Crystal record: Mg4Ga4P3N (I4mm)

This crystal was derived from MgGaN (P4/nmm; itself a constructed crystal) by replacing 75% of the N by P in an ordered pattern.

Structure relaxed by r2SCAN in a DFT program. Relaxed separately: the hybrid HSE06 and PBEsol.

Computing times, on virtual CPUs of a shared AMD EPYC server
Method | k-points | One run
r2SCAN | 7×7×7 | 93 s on 1 CPU
PBEsol | 7×7×7 | 63 s on 1 CPU
HSE06 | 7×7×7 | 62 s on 12 CPUs
One run is the wall time to compute the 12-atom cell from scratch, at fixed geometry with those k-points, plus any analysis of its bands, orbitals and charges, which differs between methods.

A machine-learned potential finds that this structure, once disturbed, distorts and gains at least 35 meV per atom. The formation energy's elemental references include orthorhombic P. HSE06 tends to make a metal's bands too wide and its moments too large, so a GGA is often nearer to measurement. The density of states is a broadened average over interpolated bands, and can be 20% or more from the value at the Fermi level itself.

The crystal is tetragonal (I4mm). Its primitive cell in POSCAR format:
Mg4Ga4P3N
1.0
-3.5828 3.5828 0
-3.5828 -3.5828 0
3.5828 0 8.3043
P N Mg Ga
3 1 4 4
Direct
0.162 0.162 0.824
0.662 0.662 0.824
0.3353 0.8353 0.1706
0.8344 0.3344 0.1688
0.8257 0.8257 0.1514
0.3257 0.3257 0.1514
0.7083 0.2083 0.9166
0.1788 0.6788 0.8576
0.0238 0.0238 0.5476
0.5238 0.5238 0.5476
0.4739 0.9739 0.4478
0.9463 0.4463 0.3927

Method | Formation energy (eV/atom) | Volume per atom (Å³) | Density of states within 0.4 eV of E_F (states/eV per atom)
r2SCAN | −0.376 | 17.77 | 0.24
HSE06 | −0.321 | 17.91 | 0.20
PBEsol | −0.317 | 17.53 | 0.25

It has no band gap in r2SCAN, and the states at the Fermi level are mainly P p and Ga p. It has none in HSE06 either.

At 0 K, r2SCAN finds it unstable, with imaginary vibration at the zone centre (down to 174i cm⁻¹).